Relaxed point defects in Li3Ga2N3 (P3m1)

Each is one defect in a periodic cell, named by the atoms that it adds and removes. Nearby atoms may have rearranged, and its site needn't be the most stable one. Unless it was free, the lattice is the bulk crystal's, which may come from another functional.

One interstitial N atom (Ga18Li27N28, charge -2, atomic moments summing to 0.7 μB), loosely relaxed in r2SCAN:
73
Lattice="-9.8894 0 0 -4.9447 -8.5645 0 -4.9447 2.8548 8.4542" pbc="T T T"
N -11.514 -8.541 0.004
N -8.246 -2.878 0.006
N -9.893 -0.004 0.039
N -4.943 -2.861 0.172
Li -11.504 -6.655 0.435
Li -8.219 -6.671 0.437
Li -4.918 -6.626 0.443
Li -9.874 -3.822 0.431
Li -3.308 -3.804 0.427
Li -1.68 -0.996 0.435
Li -6.571 -3.803 0.464
Li -8.228 -0.952 0.481
Li -4.939 -0.973 0.457
Ga -13.124 -5.672 1.937
Ga -11.547 -2.928 1.934
Ga -9.848 -5.718 1.972
Ga -6.553 -5.683 1.957
Ga -8.201 -2.865 1.966
Ga -4.922 -2.862 2.049
Ga -6.55 -0.007 1.966
Ga -3.315 -0.032 1.954
Ga -9.941 0.021 2.106
N -11.698 -1.11 2.425
N -14.759 -6.473 2.456
N -8.1 -1.011 2.528
N -11.488 -6.655 2.588
N -8.201 -6.678 2.599
N -9.864 -3.822 2.59
N -13.134 -3.842 2.676
N -6.61 -3.831 2.678
N -4.936 -0.92 2.678
Li -14.773 -4.833 3.891
Li -11.54 -4.775 3.926
Li -8.199 -4.698 3.932
Li -13.069 -1.879 3.894
Li -6.591 -1.877 3.887
Li -9.777 -1.848 3.945
Li -8.349 0.825 3.897
Li -4.981 0.916 3.93
N -10.222 0.075 3.952
Li -11.76 1.147 4.089
Ga -9.967 -0.002 5.806
N -14.833 -4.771 5.886
N -11.535 -4.777 5.908
N -8.25 -4.763 5.915
N -9.885 -1.974 5.938
N -13.169 -1.9 5.892
N -6.582 -1.916 5.868
N -8.226 0.954 5.889
N -4.96 0.951 5.913
N -11.641 1.01 6.052
Ga -13.181 -5.73 6.346
Ga -14.817 -2.862 6.295
Ga -6.604 -0.01 6.346
Ga -16.494 -5.689 6.409
Ga -9.889 -5.717 6.371
Ga -11.527 -2.878 6.358
Ga -8.232 -2.865 6.364
Ga -13.215 0.004 6.399
Li -14.814 -4.756 7.919
Li -16.454 -1.918 7.896
Li -13.174 -1.916 7.923
Li -9.885 -1.811 7.891
Li -8.342 0.886 7.871
Li -18.136 -4.762 7.968
Li -11.529 -4.776 7.952
Li -11.476 0.913 7.953
Li -14.844 0.953 7.959
N -13.201 -5.714 8.419
N -14.808 -2.862 8.44
N -11.541 -2.851 8.434
N -18.086 -2.844 8.412
N -6.591 -0.045 8.4

One interstitial Ga atom (Ga19Li27N27, charge +3), loosely relaxed in r2SCAN:
73
Lattice="-9.8894 0 0 -4.9447 -8.5645 0 -4.9447 2.8548 8.4542" pbc="T T T"
N -13.149 -5.758 0.026
N -6.549 -5.736 0.014
N -11.479 -2.866 0.029
N -3.254 -0.029 0.015
N -9.826 -5.749 0.064
Li -8.172 -0.994 0.3
Li -11.478 -6.695 0.438
Li -4.918 -6.694 0.431
Li -9.833 -3.845 0.437
Li -6.541 -3.826 0.362
Li -3.251 -3.832 0.426
Li -4.904 -0.99 0.361
Li -1.607 -0.96 0.432
Li -8.183 -6.695 0.452
Ga -6.554 -5.667 1.938
Ga -8.173 -2.858 1.877
Ga -4.913 -2.875 1.915
Ga -9.746 -0.08 1.858
Ga -6.561 -0.059 1.878
Ga -3.316 -0.055 1.937
Ga -13.11 -5.731 1.981
Ga -9.856 -5.732 2.019
Ga -11.48 -2.912 1.983
N -8.175 -0.997 2.547
N -11.495 -6.736 2.609
N -13.153 -3.828 2.601
N -9.804 -3.811 2.615
N -6.552 -3.805 2.586
N -4.928 -0.993 2.58
N -14.865 -6.777 2.671
N -11.455 -0.868 2.675
N -8.076 -6.761 2.764
Ga -11.329 0.828 3.788
Li -14.754 -4.676 3.931
Li -8.153 -4.364 3.904
Li -13.217 -2.019 3.931
Li -9.774 -1.972 3.914
Li -6.534 -1.942 3.909
Li -5.24 0.667 3.906
Li -8.124 0.905 3.915
Li -11.488 -4.785 3.967
Li -8.388 -6.58 4.782
N -11.509 0.928 5.687
N -8.212 -4.819 5.843
N -4.882 0.955 5.842
N -14.774 -4.773 5.896
N -11.517 -4.777 5.922
N -13.142 -1.956 5.894
N -9.843 -1.952 5.889
N -6.538 -1.94 5.923
N -8.177 0.928 5.892
Ga -13.144 -5.738 6.33
Ga -14.782 -2.887 6.343
Ga -11.495 -2.887 6.327
Ga -8.193 -2.88 6.344
Ga -9.761 -0.076 6.345
Ga -6.549 -0.034 6.345
Ga -16.398 -5.657 6.354
Ga -9.918 -5.696 6.408
Ga -13.198 -0.108 6.356
Li -11.477 0.912 7.836
Li -18.086 -4.776 7.913
Li -14.762 -4.771 7.942
Li -11.529 -4.766 7.947
Li -13.141 -1.967 7.942
Li -9.842 -1.952 7.931
Li -14.8 0.916 7.914
Li -8.178 0.93 7.93
Li -16.432 -1.938 7.964
N -13.129 -0.029 8.366
N -9.849 -0.026 8.385
N -14.788 2.826 8.413
N -11.488 2.813 8.366

One interstitial Ga atom (Ga19Li27N27, charge +1), loosely relaxed in r2SCAN:
73
Lattice="-9.8894 0 0 -4.9447 -8.5645 0 -4.9447 2.8548 8.4542" pbc="T T T"
Li -8.299 -0.973 0.336
Li -11.548 -6.663 0.427
Li -8.262 -6.669 0.448
Li -4.99 -6.672 0.412
Li -9.93 -3.825 0.386
Li -6.632 -3.823 0.411
Li -3.346 -3.823 0.397
Li -4.964 -0.954 0.428
Li -1.701 -0.968 0.391
Ga -13.224 -5.722 1.939
Ga -11.573 -2.867 1.923
Ga -8.287 -2.851 1.881
Ga -4.982 -2.874 1.941
Ga -9.922 -0.03 1.878
Ga -6.667 -0.039 1.901
Ga -9.876 -5.704 1.962
Ga -6.612 -5.711 1.969
Ga -3.311 0.009 1.969
N -11.531 -6.615 2.534
N -8.316 -0.983 2.498
N -4.932 -0.97 2.543
N -14.851 -6.701 2.582
N -8.231 -6.656 2.636
N -13.22 -3.821 2.57
N -9.911 -3.792 2.569
N -6.64 -3.792 2.58
N -11.549 -0.969 2.567
Li -14.826 -4.759 3.921
Li -11.587 -4.742 3.889
Li -8.239 -4.409 3.867
Li -13.205 -1.944 3.891
Li -9.955 -1.933 3.872
Li -6.703 -1.889 3.941
Li -11.282 0.8 3.855
Li -8.352 0.812 3.933
Ga -5.821 0.522 4.173
Li -8.308 -6.679 4.685
N -8.278 -4.804 5.82
N -11.603 0.967 5.816
N -4.87 1.013 5.821
N -14.858 -4.769 5.89
N -11.589 -4.765 5.869
N -6.647 -2 5.933
N -13.23 -1.928 5.872
N -9.939 -1.927 5.866
N -8.361 0.955 5.923
Ga -13.229 -5.719 6.338
Ga -14.868 -2.884 6.345
Ga -11.585 -2.87 6.313
Ga -8.298 -2.887 6.344
Ga -6.77 -0.097 6.335
Ga -9.961 -0.025 6.334
Ga -16.476 -5.693 6.353
Ga -9.959 -5.648 6.372
Ga -13.177 -0.071 6.364
Li -14.894 0.93 7.845
Li -18.155 -4.769 7.91
Li -14.846 -4.762 7.937
Li -11.604 -4.752 7.923
Li -16.52 -1.954 7.932
Li -13.216 -1.948 7.921
Li -9.94 -1.922 7.909
Li -11.567 0.95 7.906
Li -8.312 0.953 7.922
N -16.52 -5.721 8.408
N -13.218 -5.709 8.445
N -9.94 -5.72 8.379
N -14.845 -2.87 8.445
N -11.571 -2.866 8.442
N -8.296 -2.884 8.425
N -13.227 -0.019 8.378
N -9.947 -0.012 8.421
N -6.636 -0.018 8.386

One interstitial Ga atom (Ga19Li27N27, charge +2, atomic moments summing to 0.7 μB), loosely relaxed in r2SCAN:
73
Lattice="-9.8894 0 0 -4.9447 -8.5645 0 -4.9447 2.8548 8.4542" pbc="T T T"
N -9.83 -5.746 0.04
N -6.55 -5.737 0.014
N -3.255 -0.028 0.013
Li -8.179 -0.991 0.321
Li -11.478 -6.687 0.438
Li -4.909 -6.688 0.432
Li -9.84 -3.848 0.438
Li -6.542 -3.831 0.38
Li -3.247 -3.835 0.421
Li -4.901 -0.987 0.38
Li -1.609 -0.969 0.432
Li -8.189 -6.693 0.461
Ga -8.183 -2.86 1.89
Ga -4.905 -2.879 1.924
Ga -9.766 -0.071 1.882
Ga -6.563 -0.052 1.889
Ga -13.11 -5.73 1.969
Ga -9.849 -5.737 2.019
Ga -6.548 -5.685 1.958
Ga -11.483 -2.909 1.972
Ga -3.301 -0.055 1.955
N -8.178 -0.995 2.546
N -14.82 -6.741 2.646
N -11.495 -6.732 2.602
N -13.15 -3.829 2.593
N -9.81 -3.814 2.61
N -6.552 -3.804 2.584
N -4.93 -0.995 2.582
N -8.111 -6.746 2.748
N -11.468 -0.924 2.653
Ga -11.282 0.806 3.846
Li -14.744 -4.697 3.924
Li -8.162 -4.383 3.894
Li -13.194 -2.012 3.924
Li -9.801 -1.967 3.909
Li -6.536 -1.938 3.895
Li -5.228 0.69 3.894
Li -8.142 0.922 3.909
Li -11.492 -4.781 3.95
Li -8.364 -6.596 4.78
N -8.214 -4.823 5.838
N -11.525 0.941 5.774
N -4.876 0.954 5.837
N -14.773 -4.776 5.893
N -11.515 -4.773 5.915
N -13.147 -1.957 5.893
N -9.844 -1.956 5.888
N -6.537 -1.935 5.897
N -8.184 0.932 5.889
Ga -13.142 -5.736 6.33
Ga -14.787 -2.888 6.341
Ga -11.496 -2.883 6.33
Ga -8.189 -2.88 6.34
Ga -9.778 -0.072 6.34
Ga -6.55 -0.031 6.338
Ga -16.399 -5.66 6.364
Ga -9.916 -5.698 6.403
Ga -13.19 -0.107 6.366
Li -18.086 -4.775 7.911
Li -14.762 -4.77 7.942
Li -11.528 -4.767 7.948
Li -13.142 -1.967 7.942
Li -9.842 -1.951 7.926
Li -16.43 -1.937 7.94
Li -14.801 0.916 7.91
Li -11.481 0.913 7.864
Li -8.181 0.929 7.925
N -18.085 -2.897 8.447
N -13.135 -0.031 8.38
N -9.848 -0.027 8.392
N -14.789 2.826 8.415
N -11.489 2.82 8.379
N -16.424 -0.019 8.451

N in place of one Li atom (Ga18Li26N28, charge +2), loosely relaxed in r2SCAN:
72
Lattice="-9.8894 0 0 -4.9447 -8.5645 0 -4.9447 2.8548 8.4542" pbc="T T T"
N -4.949 -8.131 0.161
N -6.218 -5.929 0.167
N -3.677 -5.927 0.169
Li -4.947 -0.95 0.407
Li -11.62 -6.67 0.49
Li -8.163 -6.67 0.49
Li -6.545 -3.865 0.492
Li -3.348 -3.867 0.49
Li -9.891 -3.805 0.455
Li -8.268 -0.878 0.491
Li -1.624 -0.879 0.491
Ga -9.891 -5.711 1.975
Ga -11.542 -2.852 1.976
Ga -8.239 -2.852 1.977
Ga -4.945 -2.853 1.967
Ga -6.595 0.004 1.967
Ga -3.297 0.004 1.965
Ga -13.297 -5.771 2.134
Ga -6.484 -5.773 2.134
Ga -9.892 0.129 2.13
N -11.553 -6.658 2.601
N -8.229 -6.658 2.6
N -13.192 -3.818 2.605
N -9.891 -3.806 2.612
N -6.588 -3.82 2.606
N -11.532 -0.941 2.602
N -8.25 -0.94 2.605
N -4.946 -0.95 2.606
N -14.836 -6.662 2.952
Li -11.572 -4.777 3.833
Li -8.209 -4.777 3.832
Li -9.891 -1.857 3.83
Li -13.24 -1.871 3.9
Li -6.539 -1.873 3.899
Li -4.944 0.888 3.904
Li -14.836 -4.718 3.987
Li -11.566 0.931 3.985
Li -8.212 0.928 3.986
N -11.555 -4.764 5.826
N -8.231 -4.765 5.825
N -9.893 -1.883 5.821
N -14.838 -4.752 5.924
N -13.176 -1.911 5.908
N -6.612 -1.911 5.908
N -11.548 0.949 5.922
N -8.239 0.948 5.923
N -4.947 0.969 5.908
Ga -11.521 -2.863 6.047
Ga -8.264 -2.864 6.042
Ga -9.892 -5.685 6.052
Ga -16.454 -5.728 6.328
Ga -13.222 -5.729 6.328
Ga -14.838 -2.876 6.348
Ga -13.171 0.011 6.346
Ga -9.893 0.041 6.327
Ga -6.613 0.012 6.346
Li -18.107 -4.772 7.806
Li -11.569 -4.774 7.806
Li -9.892 -1.87 7.803
Li -16.488 -1.903 7.883
Li -13.186 -1.904 7.884
Li -14.837 0.952 7.886
Li -14.838 -4.739 7.959
Li -11.556 0.943 7.957
Li -8.229 0.943 7.957
N -9.891 -3.803 8.293
N -16.508 -5.695 8.436
N -13.166 -5.695 8.435
N -9.892 -0.025 8.436
N -14.837 -2.848 8.451
N -13.192 -0.001 8.451
N -6.592 -0.002 8.451

N in place of one Li atom (Ga18Li26N28, charge +4), loosely relaxed in r2SCAN:
72
Lattice="-9.8894 0 0 -4.9447 -8.5645 0 -4.9447 2.8548 8.4542" pbc="T T T"
N -9.895 -5.7 0
N -11.536 -2.857 0
N -8.257 -2.858 0
N -4.955 -6.662 0.226
N -3.774 -5.982 0.25
N -4.954 -8.024 0.271
N -6.134 -5.981 0.255
Li -4.953 -0.951 0.369
Li -11.644 -6.661 0.495
Li -8.154 -6.661 0.499
Li -6.553 -3.882 0.501
Li -3.353 -3.889 0.495
Li -9.893 -3.804 0.482
Li -8.292 -0.873 0.505
Li -1.61 -0.871 0.504
Ga -4.95 -2.85 1.937
Ga -6.596 0 1.936
Ga -3.308 -0.001 1.937
Ga -9.898 -5.715 1.967
Ga -11.551 -2.855 1.97
Ga -8.245 -2.856 1.97
Ga -13.281 -5.765 2.294
Ga -6.518 -5.762 2.298
Ga -9.897 0.096 2.306
N -11.564 -6.662 2.608
N -8.231 -6.663 2.61
N -13.201 -3.828 2.603
N -9.899 -3.81 2.631
N -6.594 -3.824 2.605
N -4.953 -0.952 2.589
N -11.536 -0.942 2.613
N -8.257 -0.945 2.612
N -14.844 -6.664 3.025
Li -11.538 -4.753 3.812
Li -8.262 -4.745 3.81
Li -9.894 -1.927 3.812
Li -13.289 -1.83 3.88
Li -6.497 -1.834 3.885
Li -4.947 0.839 3.878
Li -14.839 -4.623 4.018
Li -11.662 0.883 4.018
Li -8.127 0.881 4.017
N -11.543 -4.756 5.811
N -8.253 -4.756 5.809
N -9.899 -1.903 5.804
Ga -9.896 -5.71 5.869
N -14.841 -4.752 5.931
Ga -11.546 -2.852 5.873
Ga -8.248 -2.852 5.877
N -13.178 -1.912 5.898
N -6.617 -1.914 5.904
N -11.554 0.948 5.93
N -8.241 0.947 5.93
N -4.953 0.97 5.902
Ga -16.45 -5.732 6.32
Ga -13.234 -5.735 6.324
Ga -14.84 -2.891 6.346
Ga -13.164 0.017 6.346
Ga -9.896 0.049 6.316
Ga -6.629 0.017 6.346
Li -18.124 -4.778 7.778
Li -11.562 -4.773 7.778
Li -9.903 -1.877 7.773
Li -16.435 -1.872 7.867
Li -13.237 -1.878 7.865
Li -14.842 0.901 7.868
Li -14.843 -4.733 7.965
Li -11.567 0.939 7.962
Li -8.229 0.938 7.964
N -16.531 -5.687 8.423
N -13.153 -5.687 8.424
N -9.898 -0.045 8.423

N in place of one Li atom (Ga18Li26N28, charge -2), loosely relaxed in r2SCAN:
72
Lattice="-9.8894 0 0 -4.9447 -8.5645 0 -4.9447 2.8548 8.4542" pbc="T T T"
N -8.197 -8.542 0.01
N -9.871 -5.704 0
N -11.532 -2.861 0.005
N -8.242 -2.881 0.005
N -4.949 -2.914 0.008
Li -11.522 -6.671 0.42
Li -3.287 -3.833 0.421
Li -8.231 -0.964 0.421
Li -1.624 -0.952 0.419
Li -8.095 -6.56 0.468
Li -6.61 -3.989 0.46
Li -9.887 -3.811 0.498
Li -4.929 -0.964 0.454
N -6.054 -6.031 0.694
Ga -13.367 -5.793 1.825
Ga -9.915 0.206 1.815
Ga -9.917 -5.723 1.959
Ga -4.984 -2.902 1.968
Ga -11.555 -2.847 1.972
Ga -8.245 -2.825 1.962
Ga -6.606 0.004 1.962
Ga -3.28 0.051 1.968
Ga -6.564 -5.726 2.41
N -11.579 -6.665 2.551
N -13.221 -3.842 2.582
N -9.908 -3.8 2.595
N -4.94 -0.962 2.579
N -11.531 -0.911 2.588
N -8.262 -0.915 2.555
N -8.336 -6.658 2.734
N -6.646 -3.73 2.747
N -14.75 -6.717 2.981
Li -11.639 -4.888 3.79
Li -13.286 -1.846 3.829
Li -9.835 -1.742 3.79
Li -6.583 -1.949 3.924
Li -4.911 0.971 3.921
Li -14.537 -4.837 4.009
Li -8.434 -4.642 3.96
Li -11.327 0.726 4.004
Li -8.267 0.95 3.961
N -11.505 -4.829 5.749
N -9.814 -1.908 5.75
N -13.212 -1.895 5.759
N -14.796 -4.778 5.941
N -8.221 -4.777 5.903
N -6.563 -1.906 5.889
N -11.51 0.921 5.938
N -4.933 0.918 5.886
N -8.224 0.934 5.96
Ga -11.505 -2.879 6.122
Ga -9.875 -5.739 6.328
Ga -14.818 -2.879 6.294
Ga -8.211 -2.863 6.329
Ga -13.163 -0.011 6.288
Ga -6.583 -0.012 6.343
Ga -16.468 -5.722 6.386
Ga -13.119 -5.707 6.396
Ga -9.866 -0.071 6.399
Li -13.297 -1.843 7.794
Li -16.42 -1.896 7.912
Li -14.813 0.886 7.912
Li -18.256 -4.69 7.98
Li -14.774 -4.735 7.957
Li -11.331 -4.633 8.019
N -11.757 -2.735 7.977
Li -9.896 -2.168 8.029
Li -11.535 0.881 7.958
Li -8.232 0.94 7.959
N -18.002 -2.83 8.375
N -14.798 2.727 8.37
N -11.519 2.837 8.443

N in place of one Li atom (Ga18Li26N28, charge +3, atomic moments summing to 0.7 μB), loosely relaxed in r2SCAN:
72
Lattice="-9.8894 0 0 -4.9447 -8.5645 0 -4.9447 2.8548 8.4542" pbc="T T T"
N -9.897 -5.701 -0.001
N -11.538 -2.858 -0.001
N -8.257 -2.858 0
N -4.953 -6.662 0.131
N -4.954 -8.075 0.231
N -6.177 -5.956 0.227
N -3.729 -5.956 0.225
Li -4.952 -0.951 0.389
Li -11.642 -6.665 0.495
Li -8.15 -6.664 0.496
Li -6.549 -3.883 0.499
Li -3.356 -3.885 0.497
Li -9.896 -3.806 0.475
Li -8.29 -0.868 0.501
Li -1.612 -0.867 0.499
Ga -9.897 -5.715 1.974
Ga -11.549 -2.853 1.974
Ga -8.244 -2.853 1.975
Ga -4.951 -2.855 1.955
Ga -6.601 0.002 1.954
Ga -3.302 0.002 1.952
Ga -13.289 -5.766 2.218
Ga -6.503 -5.767 2.22
Ga -9.897 0.112 2.223
N -11.558 -6.661 2.611
N -8.235 -6.661 2.612
N -13.197 -3.82 2.611
N -9.896 -3.809 2.625
N -6.596 -3.819 2.613
N -4.951 -0.952 2.596
N -11.538 -0.944 2.614
N -8.255 -0.945 2.616
N -14.84 -6.662 2.997
Li -11.558 -4.763 3.816
Li -8.234 -4.761 3.817
Li -9.895 -1.892 3.818
Li -13.271 -1.85 3.885
Li -6.52 -1.854 3.887
Li -4.948 0.855 3.885
Li -14.839 -4.676 4.008
Li -11.615 0.91 4.006
Li -8.175 0.909 4.007
N -11.548 -4.757 5.816
N -8.251 -4.762 5.816
N -9.898 -1.9 5.813
Ga -9.9 -5.707 5.93
N -14.842 -4.755 5.933
Ga -11.544 -2.853 5.935
Ga -8.254 -2.857 5.94
N -13.186 -1.911 5.901
N -6.615 -1.911 5.905
N -11.552 0.95 5.93
N -8.246 0.946 5.931
N -4.951 0.963 5.901
Ga -16.455 -5.729 6.334
Ga -13.229 -5.733 6.335
Ga -14.844 -2.888 6.349
Ga -13.167 0.014 6.348
Ga -9.899 0.043 6.331
Ga -6.627 0.016 6.348
Li -18.127 -4.771 7.789
Li -11.558 -4.768 7.787
Li -9.9 -1.885 7.787
Li -16.466 -1.889 7.875
Li -13.217 -1.89 7.874
Li -14.842 0.922 7.875
Li -14.842 -4.734 7.969
Li -11.567 0.939 7.967
Li -8.229 0.939 7.968
N -16.525 -5.69 8.432
N -13.159 -5.69 8.431
N -9.898 -0.039 8.432

N in place of one Li atom (Ga18Li26N28, charge -1, atomic moments summing to 0.7 μB), loosely relaxed in r2SCAN:
72
Lattice="-9.8894 0 0 -4.9447 -8.5645 0 -4.9447 2.8548 8.4542" pbc="T T T"
N -8.195 -8.532 0.018
N -9.879 -5.706 0.002
N -11.526 -2.855 0.009
Li -11.521 -6.675 0.41
Li -3.277 -3.828 0.419
Li -8.224 -0.967 0.412
Li -4.929 -0.966 0.448
Li -1.628 -0.954 0.449
Li -8.16 -6.578 0.484
Li -6.6 -3.92 0.46
Li -9.891 -3.811 0.495
N -6.064 -5.891 0.62
Ga -13.32 -5.794 1.832
Ga -9.869 0.107 1.884
Ga -9.924 -5.723 1.962
Ga -11.55 -2.862 1.977
Ga -8.237 -2.861 1.956
Ga -4.96 -2.909 1.962
Ga -6.597 -0.007 1.958
Ga -3.287 0.022 1.977
Ga -6.574 -5.78 2.411
N -11.571 -6.677 2.573
N -13.21 -3.854 2.588
N -9.899 -3.81 2.608
N -8.24 -0.958 2.572
N -4.938 -0.979 2.583
N -11.528 -0.935 2.607
N -8.322 -6.677 2.708
N -6.618 -3.79 2.689
N -14.762 -6.727 2.913
Li -11.635 -4.883 3.833
Li -13.287 -1.86 3.835
Li -9.808 -1.81 3.817
Li -6.584 -1.936 3.909
Li -4.917 0.968 3.927
Li -14.569 -4.832 3.993
Li -8.427 -4.679 3.961
Li -11.336 0.689 4.011
Li -8.247 0.981 3.956
N -11.511 -4.782 5.817
N -13.214 -1.885 5.768
N -9.817 -1.894 5.779
N -14.806 -4.775 5.932
N -8.227 -4.769 5.908
N -6.565 -1.897 5.879
N -11.51 0.93 5.932
N -4.936 0.946 5.898
N -8.219 0.956 5.95
Ga -11.505 -2.832 6.071
Ga -9.871 -5.718 6.346
Ga -14.831 -2.877 6.28
Ga -8.201 -2.861 6.333
Ga -13.17 0.008 6.285
Ga -6.582 -0.001 6.345
Ga -16.479 -5.716 6.384
Ga -13.137 -5.698 6.397
Ga -9.855 -0.038 6.385
Li -13.331 -1.848 7.786
Li -16.42 -1.891 7.912
Li -14.82 0.906 7.925
Li -11.529 0.898 7.943
Li -18.267 -4.675 8.004
Li -14.791 -4.738 7.952
Li -11.377 -4.683 7.981
N -11.789 -2.773 7.988
Li -9.859 -2.113 7.962
Li -8.223 0.947 7.958
N -18.003 -2.823 8.382
N -13.177 -0.037 8.446
N -14.818 2.768 8.424
N -11.523 2.837 8.445
N -9.891 -0.055 8.452

N in place of one Ga atom (Ga17Li27N28, charge +2), loosely relaxed in r2SCAN:
72
Lattice="-9.8894 0 0 -4.9447 -8.5645 0 -4.9447 2.8548 8.4542" pbc="T T T"
N -11.555 -8.557 0.018
N -6.581 -5.748 0.011
N -8.261 -2.85 0.031
N -3.254 0.002 0.016
Li -11.571 -6.601 0.38
Li -9.965 -3.804 0.396
Li -6.564 -3.829 0.395
Li -3.303 -3.8 0.392
Li -4.915 -0.972 0.394
Li -8.234 -6.674 0.472
Li -8.066 -1.062 0.491
N -9.771 -0.029 0.548
Li -4.957 -6.624 0.636
Li -1.648 -0.937 0.693
N -9.334 -0.127 1.673
Ga -8.3 -3.145 1.907
Ga -4.96 -2.858 1.931
Ga -6.381 0.189 1.896
Ga -13.222 -5.659 1.962
Ga -9.9 -5.706 1.972
Ga -6.593 -5.729 2.029
Ga -11.616 -2.842 1.982
Ga -3.301 -0.018 2.042
N -8.623 -0.612 2.51
N -8.277 -6.651 2.628
N -11.552 -6.612 2.623
N -13.224 -3.804 2.596
N -9.942 -3.821 2.635
N -6.638 -3.764 2.632
N -5.037 -0.955 2.633
N -14.831 -6.462 2.706
N -11.758 -1.077 2.754
Li -11.301 0.768 3.773
Li -14.764 -4.765 3.92
Li -8.144 -4.756 3.903
Li -11.648 -4.695 3.876
Li -13.159 -1.956 3.93
Li -10.207 -1.821 3.896
Li -4.91 0.858 3.905
Li -8.426 1.159 3.902
Li -6.365 -2.034 3.958
Ga -9.895 -5.709 5.822
N -14.827 -4.755 5.912
N -11.52 -4.765 5.898
N -8.253 -4.781 5.875
N -13.199 -1.915 5.92
N -9.897 -1.905 5.871
N -6.603 -1.894 5.888
N -11.526 0.942 5.856
N -8.249 0.956 5.875
N -4.928 0.967 5.885
Ga -16.457 -5.731 6.208
Ga -13.155 -0.016 6.205
Ga -11.534 -2.841 6.35
Ga -8.258 -2.836 6.296
Ga -9.874 -0.012 6.328
Ga -6.617 0.011 6.306
Ga -13.188 -5.725 6.358
Ga -14.849 -2.855 6.367
Li -18.121 -4.753 7.858
Li -14.83 -4.753 7.927
Li -11.512 -4.775 7.916
Li -16.517 -1.885 7.903
Li -13.197 -1.92 7.933
Li -9.89 -1.945 7.916
Li -14.833 0.947 7.878
Li -11.515 0.931 7.867
Li -8.197 0.973 7.93
N -8.276 -2.887 8.421
N -14.851 -2.849 8.449
N -9.888 -0.004 8.428
N -6.58 0.05 8.434

N in place of one Ga atom (Ga17Li27N28, charge -2, atomic moments summing to 1.5 μB), loosely relaxed in r2SCAN:
72
Lattice="-9.8894 0 0 -4.9447 -8.5645 0 -4.9447 2.8548 8.4542" pbc="T T T"
Li -8.209 -6.609 0.338
Li -3.306 -3.788 0.336
Li -11.518 -6.631 0.398
Li -9.84 -3.767 0.374
Li -6.588 -3.782 0.352
Li -8.313 -0.894 0.446
Li -4.965 -0.938 0.374
Li -1.583 -0.907 0.422
Ga -6.425 -5.736 1.816
Li -9.775 0.25 1.824
Ga -13.275 -5.747 1.863
Ga -9.855 -5.682 1.897
Ga -11.542 -3.012 1.868
Ga -4.945 -2.854 1.91
Ga -8.179 -2.795 1.903
Ga -3.43 0.105 1.874
Ga -6.617 0.015 1.954
N -11.505 -6.62 2.528
N -8.197 -6.627 2.528
N -13.186 -3.812 2.536
N -9.857 -3.783 2.523
N -6.57 -3.811 2.516
N -11.811 -1.097 2.492
N -4.941 -0.935 2.545
N -8.112 -0.989 2.635
N -14.803 -6.475 2.75
N -11.003 -0.612 3.364
Li -8.142 -4.755 3.824
Li -13.278 -1.943 3.84
Li -6.582 -1.855 3.839
Li -8.49 0.858 3.837
Li -4.984 1.025 3.848
Li -11.578 -4.854 3.856
Li -14.804 -4.765 3.875
Li -9.521 -1.81 3.945
Li -11.292 1.278 3.965
N -11.534 -4.733 5.814
N -8.229 -4.718 5.814
N -13.168 -1.869 5.811
N -6.568 -1.884 5.832
N -4.943 0.946 5.786
N -14.833 -4.733 5.878
N -9.85 -1.905 5.905
N -11.52 1.013 5.912
N -8.252 0.972 5.865
Ga -13.172 0.043 6.243
Ga -6.588 0.023 6.229
Ga -13.155 -5.666 6.295
Ga -8.203 -2.851 6.334
Ga -14.809 -2.829 6.271
Ga -11.522 -2.842 6.272
Ga -9.876 -5.698 6.353
Ga -16.519 -5.644 6.372
Ga -9.899 -0.011 6.355
Li -13.185 -1.851 7.836
Li -14.827 0.955 7.837
Li -14.827 -4.722 7.884
Li -16.433 -1.865 7.862
Li -11.576 0.999 7.904
Li -8.21 0.988 7.887
Li -18.314 -4.641 8.019
Li -11.35 -4.645 7.981
Li -9.874 -2.102 7.974
N -4.949 2.794 8.286
N -16.494 -5.665 8.425
N -13.177 -5.675 8.403
N -18.029 -2.786 8.389
N -14.809 -2.819 8.379
N -11.597 -2.783 8.354
N -13.178 0.029 8.379
N -9.885 0.02 8.404
N -6.581 0.014 8.393
